Relaxed crystal structures

Ti2TaS6 (P-31m), relaxed in r2SCAN+rVV10:
{"group": "P-31m", "cell": {"a": 5.879, "c": 5.824}, "sites": [["Ta", "1a", 0, 0, 0], ["Ti", "2c", "1/3", "2/3", 0], ["S", "6k", 0.335, 0, 0.2487]]}

TaMoS (P4/nmm), relaxed in PBE:
{"group": "P4/nmm", "origin": 2, "cell": {"a": 3.279, "c": 9.957}, "sites": [["Mo", "2c", 0.25, 0.25, 0.0726], ["Ta", "2c", 0.25, 0.25, 0.7647], ["S", "2c", 0.25, 0.25, 0.3407]]}

TaMoS (P4/nmm), relaxed in PBE:
{"group": "P4/nmm", "origin": 2, "cell": {"a": 3.228, "c": 10.69}, "sites": [["Ta", "2c", 0.25, 0.25, 0.0778], ["Mo", "2c", 0.25, 0.25, 0.7665], ["S", "2c", 0.25, 0.25, 0.3333]]}

Ta3NbS2 (P4mm), relaxed in r2SCAN+rVV10:
{"group": "P4mm", "cell": {"a": 3.316, "c": 9.218}, "sites": [["Ta", "1a", 0, 0, 0.084], ["Ta", "1b", 0.5, 0.5, 0.9146], ["Nb", "1b", 0.5, 0.5, 0.2733], ["Ta", "1a", 0, 0, 0.7294], ["S", "1a", 0, 0, 0.3729], ["S", "1b", 0.5, 0.5, 0.624]]}

TaNbS (P4mm), relaxed in r2SCAN+rVV10:
{"group": "P4mm", "cell": {"a": 3.322, "c": 9.262}, "sites": [["Ta", "1a", 0, 0, 0.0835], ["Nb", "1b", 0.5, 0.5, 0.9164], ["Nb", "1b", 0.5, 0.5, 0.2722], ["Ta", "1a", 0, 0, 0.7333], ["S", "1a", 0, 0, 0.3716], ["S", "1b", 0.5, 0.5, 0.6284]]}

TaNbS (P4/nmm), relaxed in r2SCAN+rVV10:
{"group": "P4/nmm", "origin": 2, "cell": {"a": 3.326, "c": 18.448}, "sites": [["S", "2c", 0.25, 0.25, 0.0639], ["Nb", "2c", 0.25, 0.25, 0.8868], ["Ta", "2c", 0.25, 0.25, 0.2081], ["Nb", "2c", 0.25, 0.25, 0.7082], ["Ta", "2c", 0.25, 0.25, 0.3836], ["S", "2c", 0.25, 0.25, 0.564]]}

Ta2MoS6 (P63/mcm), relaxed in PBE:
{"group": "P6_3/mcm", "cell": {"a": 5.712, "c": 13.782}, "sites": [["Mo", "2a", 0, 0, 0.25], ["Ta", "4c", "1/3", "2/3", 0.25], ["S", "12k", 0.3281, 0, 0.1371]]}

TaNb2S6 (P-31m), relaxed in PBE:
{"group": "P-31m", "cell": {"a": 5.853, "c": 6.722}, "sites": [["Ta", "1a", 0, 0, 0], ["Nb", "2c", "1/3", "2/3", 0], ["S", "6k", 0.331, 0, 0.2288]]}

TiTa2S6 (P-31m), relaxed in PBE:
{"group": "P-31m", "cell": {"a": 5.87, "c": 6.786}, "sites": [["Ti", "1a", 0, 0, 0], ["Ta", "2c", "1/3", "2/3", 0], ["S", "6k", 0.3304, 0, 0.2209]]}

TaNb2S6 (P-31m), relaxed in r2SCAN+rVV10:
{"group": "P-31m", "cell": {"a": 5.842, "c": 5.93}, "sites": [["Ta", "1a", 0, 0, 0], ["Nb", "2c", "1/3", "2/3", 0], ["S", "6k", 0.3306, 0, 0.2571]]}
